Relaxed crystal structures

Mg9V10O24 (P-1), relaxed in r2SCAN+U:
{"group": "P-1", "cell": {"a": 5.892, "b": 5.907, "c": 15.024, "alpha": 89.11, "beta": 89.5, "gamma": 60.28}, "sites": [["Mg", "1a", 0, 0, 0], ["Mg", "1c", 0, 0.5, 0], ["Mg", "1d", 0.5, 0, 0], ["Mg", "2i", 0.1678, 0.6664, 0.5418], ["Mg", "2i", 0.1722, 0.6604, 0.7995], ["Mg", "2i", 0.4927, 0.0019, 0.8464], ["V", "1e", 0.5, 0.5, 0], ["V", "1f", 0.5, 0, 0.5], ["V", "2i", 0.1607, 0.6729, 0.1647], ["V", "2i", 0.1672, 0.1667, 0.6627], ["V", "2i", 0.3234, 0.835, 0.3376], ["V", "2i", 0.3262, 0.3466, 0.3373], ["O", "2i", 0.0019, 0.4702, 0.7473], ["O", "2i", 0.0085, 0.9808, 0.2569], ["O", "2i", 0.1604, 0.1708, 0.9158], ["O", "2i", 0.1714, 0.6626, 0.4107], ["O", "2i", 0.1777, 0.6641, 0.9301], ["O", "2i", 0.1929, 0.1593, 0.4179], ["O", "2i", 0.3342, 0.8313, 0.0842], ["O", "2i", 0.3382, 0.3307, 0.0798], ["O", "2i", 0.3394, 0.8537, 0.5844], ["O", "2i", 0.3498, 0.3097, 0.5879], ["O", "2i", 0.4641, 0.5144, 0.252], ["O", "2i", 0.4829, 0.0134, 0.2747]]}

V4O7F5 (P1), relaxed in r2SCAN+U:
{"group": "P1", "cell": {"a": 5.171, "b": 5.237, "c": 8.94, "alpha": 73.8, "beta": 73.83, "gamma": 61.07}, "sites": [["V", "1a", 0, 0, 0], ["V", "1a", 0.1704, 0.2545, 0.2457], ["V", "1a", 0.4103, 0.481, 0.5058], ["V", "1a", 0.7015, 0.6983, 0.7583], ["O", "1a", 0.0228, 0.5782, 0.1436], ["O", "1a", 0.0482, 0.0552, 0.1835], ["O", "1a", 0.0694, 0.6205, 0.6075], ["O", "1a", 0.358, 0.8262, 0.9272], ["O", "1a", 0.3756, 0.3621, 0.364], ["O", "1a", 0.5649, 0.5689, 0.673], ["O", "1a", 0.9009, 0.3412, 0.8999], ["F", "1a", 0.4242, 0.8249, 0.3938], ["F", "1a", 0.5349, 0.1071, 0.6436], ["F", "1a", 0.5432, 0.1175, 0.1172], ["F", "1a", 0.863, 0.8809, 0.8693], ["F", "1a", 0.8871, 0.3026, 0.4299]]}

ScV2O4 (I41/amd), relaxed in r2SCAN+U:
{"group": "I4_1/amd", "origin": 2, "cell": {"a": 5.994, "c": 8.837}, "sites": [["Sc", "4a", 0, 0.75, 0.125], ["V", "8d", 0, 0, 0.5], ["O", "16h", 0, 0.013, 0.2615]]}

Ti2V4O9 (P-3c1), relaxed in r2SCAN+U:
{"group": "P-3c1", "cell": {"a": 5.069, "c": 13.889}, "sites": [["Ti", "4c", 0, 0, 0.1473], ["V", "4d", "1/3", "2/3", 0.01], ["V", "4d", "1/3", "2/3", 0.3179], ["O", "6f", 0.2983, 0, 0.25], ["O", "12g", 0.0223, 0.3453, 0.9142]]}
